Relaxed structures from a DFT study of an O vacancy holding one H in amorphous In2O3

They can include metastable forms and reference structures, such as a clean host or a free molecule. Learned potentials proposed many of the starting structures, and made any amorphous part.

A periodic cell (HIn72O107, charge +1), relaxed in HSE06:
180
Lattice="13.4489 0 0 0 13.4489 0 0 0 13.4489" pbc="T T T"
In 5.109 0.602 0.174
O 9.035 3.842 0.228
In 2.255 7.604 0.222
In 2.217 12.464 0.249
In 5.15 10.3 0.345
In 13.298 10.41 0.399
O 9.739 0.586 0.455
O 3.94 6.443 0.503
O 6.836 1.483 0.803
O 12.238 1.689 0.837
In 10.706 8.301 0.834
O 3.251 0.68 1.028
O 7.062 7.472 1.075
In 8.576 12.082 1.133
In 11.704 13.113 1.135
In 7.964 5.492 1.22
O 7.1 10.548 1.199
O 3.591 11.34 1.2
In 10.261 2.525 1.271
O 1.469 9.225 1.259
In 2.089 2.326 1.446
O 0.431 12.337 1.399
O 0.97 6.407 1.462
In 12.648 5.066 1.576
O 3.497 3.872 1.766
O 4.566 8.964 1.829
O 10.426 11.648 1.921
O 12.269 9.445 1.971
O 11.596 6.771 2.064
O 0.659 3.691 2.195
In 5.056 7.015 2.178
O 6.112 5.113 2.6
In 7.506 9.042 2.573
O 11.351 3.711 2.736
O 9.569 8.7 2.663
In 2.894 9.976 2.708
O 7.756 12.916 2.815
In 7.341 1.44 2.905
O 8.908 2.678 2.885
In 13.424 7.883 2.859
In 1.963 5.198 2.999
O 8.839 5.654 3.186
O 12.007 0.351 3.35
O 1.35 1.336 3.255
In 12.822 2.321 3.276
In 11.031 10.255 3.405
In 0.58 12.813 3.521
In 4.683 3.872 3.553
O 3.543 6.421 3.601
O 5.553 2.047 3.728
In 10.374 6.995 3.831
O 0.234 5.975 3.936
O 6.418 7.655 3.861
O 2.135 11.551 4
O 1.429 8.779 4.055
In 9.838 3.861 4.34
In 7.022 5.762 4.408
O 7.345 10.103 4.437
O 12.739 11.308 4.418
O 11.847 8.424 4.477
O 2.849 3.779 4.577
O 3.915 9.647 4.571
O 9.858 11.257 4.824
In 7.577 12.207 4.764
O 5.482 12.576 4.841
O 13.324 3.106 5.206
In 2.915 7.694 5.205
In 11.41 12.78 5.174
In 1.792 1.985 5.282
O 10.95 5.468 5.349
O 7.657 0.84 5.353
In 5.721 9.118 5.382
In 3.672 11.827 5.439
In 0.837 10.211 5.507
O 0.247 0.267 5.635
In 5.49 1.049 5.55
O 10.418 2.241 5.577
O 5.439 4.618 5.557
O 8.192 4.622 5.694
O 9.471 7.789 5.684
In 13.275 5.286 5.809
In 8.827 9.774 6.044
O 3.363 0.643 6.065
O 4.732 7.471 6.345
O 1.916 6.098 6.38
In 3.447 4.694 6.535
In 11.487 8.28 6.545
In 12.031 2.424 6.836
O 2.078 8.847 6.803
O 2.032 11.441 6.817
O 7.904 11.523 6.841
In 9.047 1.242 6.921
In 9.316 5.958 6.926
O 4.803 10.729 6.92
O 12.835 9.785 6.962
O 10.564 13.091 6.985
O 2.249 2.957 7.15
O 7.15 8.878 7.099
In 6.662 3.992 7.231
O 5.484 2.133 7.347
O 12.861 6.861 7.338
In 0.943 13.087 7.491
O 12.875 4.204 7.669
O 10.214 10.063 7.82
O 7.353 5.939 7.994
In 5.858 7.452 8.037
O 8.084 2.771 8.109
In 1.254 7.538 8.149
In 3.286 9.99 8.132
O 13.339 1.428 8.197
In 3.575 1.554 8.159
O 10.38 7.351 8.222
In 6.497 10.708 8.179
O 10.132 4.639 8.316
O 10.707 1.82 8.423
In 9.344 12.008 8.443
O 8.131 0.221 8.597
In 0.868 3.186 8.844
H 2.231 5.474 8.84
In 11.793 5.685 8.793
In 12.248 10.33 8.829
O 2.318 0.096 8.992
O 5.293 9.192 9.103
O 13.144 12.178 9.072
O 1.372 5.668 9.25
In 6.713 1.567 9.333
In 9.335 8.723 9.401
O 2.834 8.288 9.459
In 9.606 3.079 9.609
O 6.18 3.855 9.624
In 4.263 4.664 9.595
In 11.884 0.603 9.661
O 2.783 2.938 9.704
O 0.2 8.903 9.716
O 8.227 10.497 9.708
O 5.949 11.954 9.74
O 4.779 1.086 9.906
O 2.806 11.08 9.935
O 5.426 6.532 10.032
In 7.373 5.591 10.141
O 10.425 12.577 10.309
O 11.062 9.502 10.4
In 4.19 12.612 10.491
In 1.136 12.633 10.633
O 0.031 3.75 10.698
O 8.165 7.494 10.672
O 11.623 6.154 10.797
In 4.734 8.3 10.87
O 8.872 4.462 10.977
In 1.891 9.456 10.98
O 13.326 0.736 11.16
O 7.863 1.704 11.179
O 10.832 2.029 11.186
In 12.532 7.92 11.204
In 7.018 11.249 11.345
In 1.317 5.178 11.394
In 3.018 2.134 11.574
O 3.35 4.772 11.562
O 2.752 0.005 11.829
In 9.481 0.51 11.796
O 1.044 7.145 11.937
In 10.454 10.882 11.886
O 6.222 9.397 12.097
O 1.165 11.088 12.194
In 12.842 2.452 12.321
In 10.328 5.141 12.28
O 3.417 8.912 12.315
O 8.611 12.076 12.393
O 5.378 12.255 12.498
O 4.79 2.482 12.63
In 7.282 2.935 12.732
In 7.911 8.124 12.678
O 1.51 2.744 12.903
O 12.223 8.836 12.922
O 11.911 11.802 12.944
O 9.428 9.463 13.029
O 6.52 4.807 13.117
O 11.969 4.298 13.204
In 4.449 4.532 13.375
O 9.44 6.658 13.406

A periodic cell (HIn72O107, charge +1), relaxed in r2SCAN:
180
Lattice="13.4489 0 0 0 13.4489 0 0 0 13.4489" pbc="T T T"
In 2.241 7.612 0.206
In 4.98 10.324 0.219
O 9.195 3.919 0.285
In 2.129 12.835 0.31
In 13.307 10.447 0.386
O 9.616 0.544 0.453
O 3.945 6.499 0.542
O 6.775 1.627 0.554
In 10.647 8.334 0.85
O 12.044 1.699 0.97
O 3.35 11.33 1.024
In 8.498 12.018 1.038
O 7.017 7.498 1.075
O 6.95 10.582 1.134
O 3.526 0.725 1.201
In 7.924 5.521 1.238
In 11.614 13.072 1.239
O 1.387 9.164 1.314
In 10.121 2.434 1.4
O 0.95 6.402 1.422
O 0.382 12.332 1.427
In 2.192 2.29 1.575
In 12.642 5.048 1.617
O 3.523 3.906 1.765
O 4.548 9.033 1.839
O 12.226 9.458 1.932
O 10.315 11.594 1.93
O 11.578 6.773 2.038
O 0.668 3.657 2.177
In 5.041 7.068 2.218
In 7.443 9.112 2.527
In 7.2 1.412 2.625
O 6.149 5.179 2.655
O 9.513 8.704 2.693
In 2.85 10.025 2.663
O 7.722 12.925 2.74
O 11.315 3.706 2.765
In 13.427 7.913 2.812
O 8.755 2.678 2.933
In 1.988 5.215 2.9
In 12.818 2.291 3.239
O 8.849 5.642 3.195
O 1.374 1.292 3.301
O 11.993 0.318 3.371
In 11.005 10.248 3.408
In 4.772 3.853 3.454
In 0.574 12.795 3.515
O 5.566 2.019 3.704
O 3.554 6.387 3.694
In 10.362 6.993 3.827
O 0.254 5.972 3.891
O 6.409 7.688 3.882
O 2.161 11.576 3.997
O 1.412 8.789 4.069
O 2.887 3.724 4.414
In 9.826 3.816 4.368
O 11.842 8.421 4.444
O 7.34 10.142 4.41
O 12.767 11.27 4.355
In 7.082 5.82 4.46
O 3.889 9.632 4.56
In 7.662 12.248 4.726
O 9.871 11.297 4.844
O 5.523 12.587 4.839
O 13.432 3.103 5.143
In 2.881 7.758 5.24
In 11.507 12.723 5.247
In 1.852 2.021 5.274
O 7.74 0.815 5.436
O 10.96 5.436 5.353
In 5.706 9.132 5.382
In 3.704 11.835 5.418
In 5.59 1.052 5.542
O 10.565 2.186 5.539
In 0.849 10.21 5.527
O 5.483 4.586 5.602
O 0.153 0.281 5.702
O 8.244 4.603 5.708
In 13.208 5.282 5.745
O 9.472 7.755 5.7
In 8.816 9.758 6.005
O 3.346 0.689 6.072
In 3.482 4.795 6.149
O 1.963 6.084 6.442
O 4.714 7.391 6.367
In 11.524 8.31 6.531
In 12.247 2.277 6.782
O 12.724 9.969 6.848
O 2.076 11.437 6.801
O 7.943 11.546 6.823
In 9.225 1.207 6.904
O 2.009 8.802 6.899
O 4.794 10.697 6.87
In 9.434 5.929 6.98
O 2.468 3.185 7.132
O 7.129 8.899 7.064
O 10.739 13.054 7.095
In 6.785 3.972 7.248
O 12.928 6.887 7.2
O 5.569 2.129 7.326
In 1.089 13.127 7.498
O 12.863 4.166 7.56
O 10.191 9.998 7.758
O 7.451 5.982 7.931
In 3.617 1.653 8.126
O 8.243 2.725 8.054
In 5.885 7.496 8.052
In 6.485 10.777 8.126
O 0.186 1.518 8.224
In 3.273 9.959 8.156
In 1.349 7.303 8.257
O 10.523 7.359 8.251
O 10.891 1.877 8.43
In 9.432 11.917 8.439
O 8.386 0.202 8.627
O 10.181 4.757 8.564
In 0.981 3.496 8.832
In 11.994 5.727 8.808
In 12.31 10.351 8.792
O 2.585 0.044 8.963
O 13.253 12.191 8.998
O 5.247 9.31 9.093
In 6.87 1.399 9.192
In 9.335 8.722 9.336
O 6.379 3.873 9.452
O 0.725 5.627 9.471
O 2.881 8.166 9.513
In 11.998 0.549 9.575
In 9.671 3.053 9.648
O 0.195 8.877 9.608
O 8.168 10.487 9.639
O 5.985 12.206 9.595
O 2.812 2.952 9.774
O 4.947 1.337 9.901
O 5.605 6.636 9.961
O 2.793 11.03 9.96
In 7.469 5.653 10.072
O 11.046 9.548 10.326
O 10.529 12.512 10.284
In 4.152 12.748 10.363
In 4.686 3.509 10.508
O 8.332 7.489 10.7
In 1.159 12.472 10.67
In 4.744 8.275 10.842
O 0.275 3.257 10.898
O 11.795 6.104 10.935
In 1.868 9.335 10.998
O 7.961 1.714 11.074
O 8.83 4.419 11.097
O 13.312 0.556 11.159
In 12.471 8.051 11.156
In 6.959 11.291 11.24
O 10.835 2.006 11.258
H 4.457 5.088 11.364
In 9.514 0.417 11.745
In 2.172 2.273 11.716
In 0.566 5.242 11.659
O 2.744 0.043 11.779
In 10.511 10.815 11.944
O 0.955 7.366 11.959
O 6.214 9.43 12.027
O 1.025 10.923 12.112
In 10.389 5.191 12.328
O 3.476 8.921 12.349
O 8.592 12.038 12.299
O 5.343 12.289 12.345
In 12.666 2.171 12.442
O 4.358 2.537 12.397
In 7.575 3.082 12.602
O 2.201 4.298 12.579
In 7.867 8.169 12.666
O 12.006 9.042 12.828
O 11.877 11.906 12.978
O 12.262 4.439 13.064
O 9.319 9.548 13.137
O 6.479 4.721 13.209
In 5.049 0.732 13.284
In 4.234 4.582 13.301
O 1.142 1.539 13.385
O 9.411 6.694 13.412

A periodic cell (HIn72O107, charge +1), relaxed in HSE06:
180
Lattice="13.4489 0 0 0 13.4489 0 0 0 13.4489" pbc="T T T"
In 2.231 7.603 0.201
In 5.011 10.334 0.244
O 9.198 3.919 0.278
In 2.156 12.835 0.324
In 13.312 10.424 0.388
O 9.617 0.549 0.453
O 6.773 1.645 0.586
O 3.921 6.483 0.566
O 12.037 1.686 0.946
In 10.663 8.317 0.852
O 3.366 11.322 1.014
O 7.029 7.505 1.062
In 8.508 12.028 1.06
O 3.52 0.741 1.183
In 7.925 5.538 1.227
O 6.977 10.578 1.158
In 11.622 13.069 1.236
O 1.403 9.158 1.313
In 10.133 2.441 1.388
O 0.943 6.405 1.447
O 0.404 12.328 1.415
In 2.174 2.29 1.577
In 12.645 5.046 1.598
O 3.512 3.891 1.758
O 4.547 9.03 1.829
O 12.238 9.449 1.943
O 10.32 11.617 1.953
O 11.585 6.759 2.052
O 0.663 3.664 2.187
In 5.03 7.074 2.22
In 7.46 9.1 2.535
In 7.225 1.42 2.645
O 6.129 5.187 2.662
O 9.523 8.698 2.681
In 2.856 10.022 2.658
O 11.327 3.697 2.759
In 13.431 7.905 2.835
O 7.713 12.929 2.75
O 8.791 2.662 2.936
In 1.984 5.218 2.909
O 8.837 5.651 3.184
O 1.363 1.291 3.297
In 12.82 2.292 3.25
O 12.013 0.318 3.376
In 4.76 3.851 3.439
In 11.013 10.241 3.402
In 0.582 12.786 3.511
O 5.607 2.053 3.719
O 3.544 6.393 3.689
In 10.356 6.996 3.822
O 0.286 5.977 3.93
O 6.415 7.691 3.87
O 2.178 11.583 3.973
O 1.417 8.791 4.08
O 2.89 3.706 4.41
In 9.827 3.829 4.362
In 7.067 5.821 4.445
O 11.841 8.409 4.437
O 7.35 10.137 4.415
O 12.78 11.273 4.365
O 3.902 9.635 4.55
In 7.633 12.239 4.731
O 9.894 11.265 4.849
O 5.51 12.594 4.851
O 13.423 3.082 5.152
In 2.899 7.76 5.247
In 11.511 12.704 5.243
In 1.841 1.998 5.276
O 10.95 5.447 5.339
O 7.732 0.8 5.43
In 5.715 9.143 5.378
In 3.7 11.825 5.411
In 5.587 1.059 5.536
In 0.849 10.2 5.534
O 10.544 2.236 5.573
O 5.469 4.609 5.623
O 0.176 0.27 5.711
O 8.236 4.64 5.701
In 13.183 5.263 5.743
O 9.493 7.775 5.707
In 8.827 9.77 6.025
O 3.362 0.707 6.054
In 3.466 4.752 6.147
O 4.74 7.445 6.359
O 2.018 6.093 6.467
In 11.537 8.288 6.518
In 12.228 2.283 6.799
O 2.064 11.443 6.781
O 7.93 11.537 6.823
In 9.201 1.217 6.893
O 2.013 8.803 6.898
O 12.725 9.934 6.853
O 4.785 10.705 6.875
In 9.431 5.95 6.98
O 2.458 3.162 7.135
O 7.136 8.909 7.068
O 10.699 13.073 7.057
In 6.787 3.989 7.243
O 12.934 6.867 7.191
O 5.572 2.148 7.306
In 1.078 13.116 7.515
O 12.875 4.159 7.558
O 10.195 10.038 7.794
O 7.458 5.986 7.94
In 5.894 7.506 8.044
In 3.63 1.645 8.108
O 8.251 2.751 8.057
In 3.271 9.958 8.149
In 6.476 10.774 8.132
O 0.159 1.507 8.229
In 1.362 7.289 8.245
O 10.522 7.384 8.245
O 10.879 1.863 8.442
In 9.406 11.944 8.439
O 10.217 4.767 8.525
O 8.326 0.208 8.588
In 0.98 3.473 8.832
In 12.008 5.74 8.801
In 12.308 10.324 8.79
O 2.591 0.051 8.938
O 13.233 12.173 9.002
O 5.238 9.299 9.079
In 6.882 1.461 9.2
O 6.365 3.883 9.445
In 9.351 8.748 9.355
O 0.727 5.609 9.458
O 2.873 8.168 9.493
In 11.98 0.541 9.58
In 9.699 3.088 9.628
O 0.177 8.846 9.609
O 8.162 10.502 9.649
O 5.934 12.145 9.624
O 2.816 2.941 9.772
O 4.955 1.328 9.872
O 2.763 11.031 9.941
O 5.616 6.66 9.956
In 7.461 5.666 10.071
O 10.488 12.548 10.291
O 11.055 9.566 10.352
In 4.123 12.754 10.357
In 4.681 3.495 10.504
O 8.323 7.509 10.698
In 1.119 12.442 10.692
In 4.751 8.291 10.831
O 0.287 3.243 10.901
O 11.786 6.114 10.916
In 1.869 9.316 10.975
O 7.933 1.716 11.108
O 8.84 4.437 11.071
O 13.269 0.524 11.167
In 12.478 8.044 11.169
O 10.817 2.024 11.262
In 6.951 11.307 11.252
H 4.51 5.073 11.368
In 0.583 5.231 11.634
In 2.186 2.282 11.72
O 2.7 0.011 11.77
In 9.496 0.438 11.756
In 10.497 10.831 11.949
O 0.955 7.333 11.96
O 6.213 9.448 12.042
O 0.976 10.863 12.074
In 10.39 5.195 12.316
O 3.464 8.887 12.32
O 8.586 12.044 12.318
In 12.665 2.161 12.426
O 4.362 2.523 12.387
O 5.351 12.32 12.367
O 2.225 4.307 12.541
In 7.576 3.083 12.625
In 7.879 8.185 12.664
O 12.031 8.992 12.855
O 11.869 11.867 13.008
O 12.259 4.454 13.053
O 9.347 9.532 13.126
O 6.482 4.707 13.234
In 5.069 0.746 13.303
In 4.232 4.582 13.3
O 1.148 1.566 13.371
O 9.419 6.688 13.406
